Relaxed structures from a DFT study of Nb on Au's site at the top of the slip by 1/6[11-2] on (111) in Au (Fm-3m)

They can include metastable forms and reference structures, such as a clean host or a free molecule. Learned potentials proposed many of the starting structures, and made any amorphous part.

A guest at one site (Au107Nb), relaxed in r2SCAN with the slip held:
108
Lattice="8.7494 -5.0515 0 0 10.1029 0 0.802 0.4631 21.5242" pbc="T T T"
Au 5.834 -1.685 1.134
Au 8.749 -1.683 1.14
Au 1.458 0.842 1.144
Au 4.375 0.841 1.141
Au 7.292 0.842 1.132
Au 2.916 3.368 1.141
Au 5.831 3.366 1.136
Au 8.748 3.371 1.145
Au 1.458 5.895 1.134
Au 4.375 5.894 1.132
Au 7.293 5.891 1.145
Au 2.917 8.418 1.14
Au 8.751 -3.368 3.526
Au 4.37 -0.84 3.527
Au 7.291 -0.841 3.514
Au 2.916 1.683 3.526
Au 5.835 1.681 3.513
Au 8.747 1.685 3.516
Au 1.457 4.205 3.527
Au 4.373 4.213 3.513
Au 7.296 4.212 3.534
Au 2.917 6.735 3.514
Au 5.833 6.733 3.516
Au 1.459 9.262 3.526
Au 7.267 -2.512 5.886
Au 2.9 0.012 5.936
Au 5.826 0.003 5.903
Au 8.745 -0.007 5.902
Au 1.46 2.505 5.936
Au 4.399 2.54 5.881
Au 7.296 2.528 5.905
Au 2.916 5.044 5.903
Au 5.837 5.054 5.905
Au 8.775 5.066 5.945
Au 1.458 7.55 5.886
Au 4.367 7.577 5.902
Au 5.827 -1.683 8.294
Au 8.761 -1.708 8.29
Nb 1.464 0.846 8.308
Au 4.335 0.837 8.296
Au 7.286 0.848 8.289
Au 2.893 3.336 8.296
Au 5.831 3.367 8.291
Au 8.783 3.396 8.293
Au 1.455 5.888 8.294
Au 4.378 5.886 8.289
Au 7.332 5.908 8.293
Au 2.901 8.441 8.29
Au 2.251 -0.378 10.719
Au 8.091 -0.371 10.741
Au 0.798 2.138 10.719
Au 3.712 2.143 10.743
Au 6.636 2.151 10.745
Au 5.18 4.671 10.745
Au 8.106 4.68 10.74
Au 3.724 7.192 10.741
Au 6.628 -2.898 10.754
Au 5.183 -0.384 10.758
Au 2.259 4.68 10.758
Au 0.804 7.189 10.754
Au 5.179 -2.065 13.14
Au 8.094 -2.053 13.141
Au 0.806 0.465 13.137
Au 3.715 0.456 13.137
Au 6.634 0.468 13.138
Au 2.252 2.989 13.137
Au 5.166 2.983 13.122
Au 8.094 2.993 13.136
Au 0.801 5.518 13.14
Au 3.723 5.511 13.138
Au 6.639 5.513 13.136
Au 2.269 8.036 13.141
Au 8.093 -3.747 15.516
Au 3.718 -1.222 15.521
Au 6.63 -1.218 15.525
Au 2.262 1.306 15.516
Au 5.18 1.31 15.517
Au 8.094 1.304 15.523
Au 0.801 3.831 15.521
Au 3.724 3.831 15.517
Au 6.631 3.829 15.51
Au 2.26 6.35 15.525
Au 5.176 6.357 15.523
Au 0.801 8.882 15.516
Au 6.635 -2.903 17.899
Au 2.26 -0.377 17.896
Au 5.172 -0.376 17.902
Au 8.091 -0.38 17.905
Au 0.804 2.146 17.896
Au 3.717 2.146 17.896
Au 6.637 2.151 17.902
Au 2.261 4.667 17.902
Au 5.181 4.672 17.902
Au 8.094 4.673 17.895
Au 0.804 7.197 17.899
Au 3.716 7.197 17.905
Au 5.179 -2.06 20.28
Au 8.097 -2.068 20.281
Au 0.801 0.462 20.283
Au 3.716 0.464 20.288
Au 6.634 0.462 20.28
Au 2.26 2.986 20.288
Au 5.174 2.987 20.279
Au 8.093 2.991 20.282
Au 0.805 5.515 20.28
Au 3.718 5.514 20.28
Au 6.637 5.513 20.282
Au 2.257 8.046 20.281

A guest at one site (Au107Nb), relaxed in r2SCAN with the slip held:
108
Lattice="8.7494 -5.0515 0 0 10.1029 0 0.802 0.4631 21.5242" pbc="T T T"
Au 5.835 -1.686 1.13
Au 8.748 -1.686 1.131
Au 1.462 0.844 1.149
Au 4.376 0.843 1.149
Au 7.288 0.843 1.145
Au 2.918 3.368 1.149
Au 5.83 3.366 1.146
Au 8.753 3.367 1.133
Au 1.458 5.896 1.13
Au 4.374 5.891 1.145
Au 7.292 5.897 1.133
Au 2.914 8.419 1.131
Au 8.756 -3.36 3.525
Au 4.374 -0.874 3.501
Au 7.28 -0.842 3.522
Au 8.743 1.691 3.522
Au 1.43 4.225 3.501
Au 7.318 4.225 3.498
Au 2.911 6.726 3.522
Au 5.835 6.726 3.522
Au 1.468 9.263 3.525
Au 2.937 1.696 3.558
Au 5.817 1.694 3.554
Au 4.376 4.191 3.554
Au 7.29 -2.524 5.902
Au 2.933 0.031 5.905
Au 5.814 0.032 5.904
Au 8.749 0 5.902
Au 1.493 2.525 5.905
Nb 4.376 2.527 5.906
Au 7.257 2.526 5.902
Au 2.935 5.019 5.904
Au 5.816 5.022 5.902
Au 8.749 5.051 5.903
Au 1.459 7.575 5.902
Au 4.375 7.577 5.902
Au 5.837 -1.672 8.29
Au 8.76 -1.688 8.291
Au 1.42 0.82 8.315
Au 7.319 0.825 8.316
Au 4.371 0.866 8.263
Au 2.935 3.352 8.263
Au 5.817 3.359 8.26
Au 8.745 3.355 8.287
Au 1.47 5.892 8.29
Au 4.374 5.926 8.316
Au 7.278 5.895 8.287
Au 2.918 8.43 8.291
Au 6.633 -2.905 10.747
Au 5.177 -0.375 10.742
Au 3.715 2.145 10.739
Au 6.637 2.152 10.744
Au 2.263 4.671 10.742
Au 5.182 4.672 10.744
Au 8.09 4.671 10.736
Au 0.801 7.196 10.747
Au 2.262 -0.382 10.755
Au 8.096 -0.386 10.755
Au 0.801 2.15 10.755
Au 3.714 7.204 10.755
Au 5.178 -2.066 13.144
Au 8.09 -2.064 13.146
Au 0.797 0.46 13.131
Au 3.721 0.465 13.133
Au 6.636 0.461 13.134
Au 2.263 2.99 13.133
Au 5.179 2.99 13.129
Au 8.096 2.99 13.139
Au 0.799 5.517 13.144
Au 3.717 5.517 13.134
Au 6.637 5.517 13.139
Au 2.258 8.038 13.146
Au 8.097 -3.747 15.524
Au 3.72 -1.221 15.516
Au 6.632 -1.22 15.525
Au 2.261 1.305 15.51
Au 5.177 1.308 15.513
Au 8.087 1.307 15.523
Au 0.803 3.832 15.516
Au 3.722 3.83 15.513
Au 6.634 3.83 15.513
Au 2.259 6.354 15.525
Au 5.176 6.35 15.523
Au 0.804 8.886 15.524
Au 6.634 -2.906 17.899
Au 2.261 -0.375 17.901
Au 5.174 -0.373 17.898
Au 8.095 -0.377 17.898
Au 0.806 2.146 17.901
Au 3.717 2.146 17.898
Au 6.633 2.149 17.908
Au 2.264 4.668 17.898
Au 5.178 4.669 17.908
Au 8.089 4.67 17.899
Au 0.8 7.198 17.899
Au 3.721 7.199 17.898
Au 5.176 -2.061 20.276
Au 8.094 -2.063 20.272
Au 0.799 0.461 20.278
Au 3.719 0.467 20.288
Au 6.636 0.463 20.284
Au 2.264 2.987 20.288
Au 5.175 2.988 20.286
Au 8.093 2.988 20.288
Au 0.803 5.512 20.276
Au 3.719 5.515 20.284
Au 6.634 5.514 20.288
Au 2.26 8.041 20.272

A guest at one site (Au107Nb), relaxed in r2SCAN with the slip held:
108
Lattice="8.7494 -5.0515 0 0 10.1029 0 0.802 0.4631 21.5242" pbc="T T T"
Au 5.822 -1.684 1.141
Au 8.721 -1.668 1.119
Au 7.285 0.848 1.141
Au 5.86 3.383 1.116
Au 8.759 3.37 1.143
Au 1.453 5.884 1.141
Au 4.377 5.885 1.141
Au 7.298 5.901 1.143
Au 2.916 8.387 1.119
Au 1.478 0.853 1.173
Au 4.359 0.852 1.172
Au 2.918 3.349 1.172
Au 8.784 -3.368 3.522
Au 4.357 -0.811 3.521
Au 7.291 -0.842 3.521
Nb 2.917 1.684 3.522
Au 5.798 1.684 3.519
Au 8.75 1.684 3.521
Au 1.476 4.179 3.521
Au 4.358 4.179 3.519
Au 7.291 4.21 3.521
Au 2.916 6.735 3.521
Au 5.833 6.736 3.521
Au 1.475 9.291 3.522
Au 7.297 -2.532 5.901
Au 2.915 0.019 5.87
Au 5.861 -0.016 5.923
Au 8.759 0 5.901
Au 1.474 2.515 5.87
Au 4.357 2.516 5.869
Au 7.285 2.518 5.898
Au 8.723 5.036 5.927
Au 2.916 5.084 5.923
Au 5.823 5.05 5.898
Au 1.455 7.586 5.901
Au 4.38 7.586 5.901
Au 5.834 -1.687 8.303
Au 8.752 -1.686 8.286
Au 1.461 0.844 8.288
Au 4.374 0.842 8.284
Au 7.292 0.842 8.3
Au 2.916 3.366 8.284
Au 5.831 3.367 8.282
Au 8.749 3.364 8.3
Au 1.456 5.896 8.303
Au 4.375 5.895 8.3
Au 7.288 5.895 8.3
Au 2.916 8.423 8.286
Au 2.259 -0.378 10.741
Au 5.177 -0.378 10.748
Au 0.802 2.145 10.741
Au 3.72 2.148 10.74
Au 6.637 2.148 10.746
Au 2.261 4.672 10.748
Au 5.178 4.674 10.746
Au 8.089 4.67 10.749
Au 6.634 -2.905 10.756
Au 8.093 -0.377 10.751
Au 0.801 7.198 10.756
Au 3.72 7.197 10.751
Au 5.174 -2.063 13.143
Au 8.095 -2.061 13.133
Au 0.802 0.463 13.131
Au 3.72 0.466 13.132
Au 6.63 0.465 13.141
Au 2.264 2.988 13.132
Au 5.176 2.988 13.13
Au 8.094 2.991 13.143
Au 0.801 5.512 13.143
Au 3.717 5.509 13.141
Au 6.637 5.514 13.143
Au 2.263 8.04 13.133
Au 8.097 -3.747 15.519
Au 3.716 -1.215 15.517
Au 6.637 -1.219 15.517
Au 2.258 1.304 15.516
Au 5.174 1.307 15.526
Au 8.092 1.304 15.518
Au 0.806 3.826 15.517
Au 3.719 3.827 15.526
Au 6.63 3.828 15.517
Au 2.263 6.357 15.517
Au 5.175 6.356 15.518
Au 0.803 8.886 15.519
Au 6.635 -2.905 17.891
Au 2.26 -0.375 17.907
Au 5.177 -0.379 17.902
Au 8.095 -0.381 17.894
Au 0.805 2.145 17.907
Au 3.717 2.146 17.904
Au 6.635 2.146 17.906
Au 2.261 4.673 17.902
Au 5.176 4.673 17.906
Au 8.09 4.671 17.895
Au 0.802 7.199 17.891
Au 3.718 7.201 17.894
Au 5.178 -2.065 20.274
Au 8.091 -2.065 20.274
Au 0.805 0.465 20.291
Au 3.72 0.464 20.291
Au 6.632 0.463 20.288
Au 2.262 2.99 20.291
Au 5.174 2.987 20.288
Au 8.096 2.988 20.276
Au 0.801 5.517 20.274
Au 3.718 5.512 20.288
Au 6.636 5.518 20.276
Au 2.257 8.04 20.274

A guest at one site (Au107Nb), relaxed in r2SCAN with the slip held:
108
Lattice="8.7494 -5.0515 0 0 10.1029 0 0.802 0.4631 21.5242" pbc="T T T"
Au 5.833 -1.684 1.14
Au 8.767 -1.714 1.14
Nb 1.458 0.842 1.14
Au 4.34 0.842 1.139
Au 7.291 0.842 1.14
Au 2.9 3.337 1.139
Au 5.833 3.368 1.139
Au 8.767 3.398 1.14
Au 1.458 5.893 1.14
Au 4.375 5.893 1.14
Au 7.326 5.893 1.14
Au 2.899 8.449 1.14
Au 8.765 -3.378 3.489
Au 4.403 -0.857 3.541
Au 7.301 -0.842 3.519
Au 2.897 1.672 3.489
Au 5.827 1.677 3.517
Au 8.747 1.693 3.52
Au 1.459 4.242 3.541
Au 4.366 4.208 3.517
Au 7.265 4.194 3.544
Au 2.922 6.744 3.519
Au 5.839 6.728 3.52
Au 1.457 9.279 3.489
Au 7.294 -2.527 5.897
Au 2.916 0 5.894
Au 5.834 0.002 5.911
Au 8.746 0.002 5.911
Au 1.458 2.526 5.894
Au 4.373 2.525 5.895
Au 7.29 2.522 5.91
Au 2.919 5.051 5.911
Au 5.83 5.052 5.91
Au 8.752 5.053 5.898
Au 1.459 7.58 5.897
Au 4.375 7.574 5.911
Au 5.83 -1.683 8.299
Au 8.748 -1.684 8.289
Au 1.459 0.843 8.287
Au 4.372 0.843 8.288
Au 7.29 0.843 8.303
Au 2.917 3.365 8.288
Au 5.837 3.37 8.297
Au 8.753 3.368 8.29
Au 1.457 5.89 8.299
Au 4.375 5.891 8.303
Au 7.293 5.896 8.29
Au 2.916 8.418 8.289
Au 6.636 -2.903 10.746
Au 2.259 -0.376 10.741
Au 5.173 -0.375 10.75
Au 8.095 -0.381 10.75
Au 0.804 2.144 10.741
Au 3.717 2.146 10.742
Au 2.262 4.668 10.75
Au 8.091 4.672 10.742
Au 0.804 7.198 10.746
Au 3.717 7.201 10.75
Au 6.635 2.149 10.752
Au 5.179 4.671 10.752
Au 5.178 -2.06 13.134
Au 8.098 -2.067 13.134
Au 0.8 0.462 13.135
Au 3.716 0.466 13.143
Au 6.634 0.462 13.136
Au 2.262 2.985 13.143
Au 5.173 2.986 13.136
Au 8.094 2.991 13.138
Au 0.805 5.514 13.134
Au 3.717 5.514 13.136
Au 6.638 5.514 13.138
Au 2.258 8.046 13.134
Au 8.097 -3.748 15.525
Au 3.719 -1.221 15.52
Au 6.637 -1.223 15.513
Au 2.259 1.304 15.522
Au 5.176 1.304 15.525
Au 8.093 1.305 15.51
Au 0.802 3.831 15.52
Au 3.718 3.831 15.525
Au 6.632 3.829 15.514
Au 2.259 6.359 15.513
Au 5.177 6.356 15.51
Au 0.802 8.886 15.525
Au 6.633 -2.907 17.893
Au 2.262 -0.378 17.91
Au 5.174 -0.379 17.906
Au 8.093 -0.377 17.892
Au 0.804 2.147 17.91
Au 3.716 2.145 17.907
Au 6.638 2.146 17.894
Au 2.259 4.67 17.906
Au 5.177 4.676 17.894
Au 8.096 4.674 17.909
Au 0.799 7.198 17.893
Au 3.72 7.197 17.892
Au 5.166 -2.063 20.284
Au 8.065 -2.047 20.262
Au 0.822 0.474 20.315
Au 3.703 0.474 20.315
Au 6.628 0.47 20.284
Au 2.262 2.97 20.315
Au 5.204 3.004 20.259
Au 8.103 2.99 20.286
Au 0.797 5.506 20.284
Au 3.721 5.505 20.284
Au 6.641 5.522 20.286
Au 2.26 8.008 20.262

A guest at one site (Au107Nb), relaxed in r2SCAN with the slip held:
108
Lattice="8.7494 -5.0515 0 0 10.1029 0 0.802 0.4631 21.5242" pbc="T T T"
Au 5.843 -1.684 1.138
Au 1.439 0.831 1.106
Au 4.369 0.834 1.135
Au 7.289 0.851 1.138
Au 2.907 3.366 1.135
Au 8.748 3.386 1.107
Au 1.463 5.902 1.138
Au 4.381 5.887 1.138
Au 7.307 5.883 1.107
Au 8.75 -1.652 1.16
Au 5.806 3.352 1.163
Au 2.945 8.404 1.16
Au 8.748 -3.369 3.512
Au 4.377 -0.84 3.529
Au 7.289 -0.84 3.53
Au 2.914 1.682 3.512
Au 5.832 1.681 3.527
Au 8.75 1.686 3.516
Au 1.461 4.21 3.529
Au 4.371 4.211 3.527
Au 7.293 4.211 3.516
Au 2.917 6.733 3.53
Au 5.835 6.735 3.516
Au 1.457 9.26 3.512
Au 7.291 -2.527 5.901
Au 2.914 0.002 5.896
Au 5.833 0 5.912
Au 8.75 -0.002 5.909
Au 1.459 2.522 5.896
Au 4.377 2.527 5.908
Au 7.291 2.526 5.898
Au 2.916 5.051 5.912
Au 5.833 5.052 5.898
Au 8.751 5.053 5.899
Au 1.457 7.578 5.901
Au 4.373 7.579 5.909
Au 5.83 -1.687 8.294
Au 8.75 -1.69 8.295
Au 1.463 0.845 8.292
Au 4.373 0.844 8.294
Au 7.292 0.84 8.295
Au 2.918 3.366 8.294
Au 5.838 3.37 8.292
Au 8.748 3.371 8.287
Au 1.454 5.893 8.294
Au 4.374 5.895 8.295
Au 7.294 5.891 8.287
Au 2.912 8.423 8.295
Au 6.639 -2.908 10.745
Au 5.178 -0.38 10.745
Au 8.097 -0.378 10.746
Au 3.714 2.144 10.748
Au 6.634 2.149 10.746
Au 2.26 4.674 10.745
Au 5.178 4.671 10.746
Au 8.089 4.67 10.748
Au 0.801 7.204 10.745
Au 3.721 7.202 10.746
Au 2.258 -0.376 10.753
Au 0.803 2.144 10.753
Au 5.179 -2.064 13.131
Au 8.094 -2.063 13.139
Au 0.8 0.462 13.141
Au 3.718 0.463 13.142
Au 6.635 0.463 13.128
Au 2.26 2.989 13.142
Au 5.174 2.987 13.132
Au 8.093 2.992 13.144
Au 0.802 5.517 13.131
Au 3.719 5.515 13.128
Au 6.637 5.512 13.144
Au 2.26 8.041 13.139
Au 8.095 -3.746 15.528
Au 3.716 -1.22 15.524
Au 6.634 -1.218 15.51
Au 2.258 1.304 15.524
Au 5.18 1.304 15.513
Au 8.09 1.304 15.511
Au 0.801 3.828 15.524
Au 3.719 3.834 15.513
Au 6.638 3.832 15.528
Au 2.262 6.355 15.51
Au 5.175 6.354 15.511
Au 0.803 8.883 15.528
Au 6.607 -2.889 17.88
Au 2.245 -0.368 17.933
Au 5.17 -0.372 17.902
Au 8.088 -0.388 17.902
Au 0.803 2.128 17.933
Au 6.645 2.148 17.905
Au 3.745 2.162 17.877
Au 2.263 4.664 17.902
Au 5.183 4.681 17.905
Au 8.112 4.684 17.934
Au 0.801 7.166 17.88
Au 3.709 7.199 17.902
Au 5.177 -2.063 20.282
Au 8.111 -2.094 20.282
Nb 0.802 0.463 20.282
Au 3.684 0.464 20.281
Au 6.635 0.463 20.282
Au 2.244 2.959 20.281
Au 5.177 2.989 20.282
Au 8.11 3.019 20.283
Au 0.802 5.515 20.282
Au 3.718 5.515 20.282
Au 6.669 5.514 20.283
Au 2.242 8.071 20.282
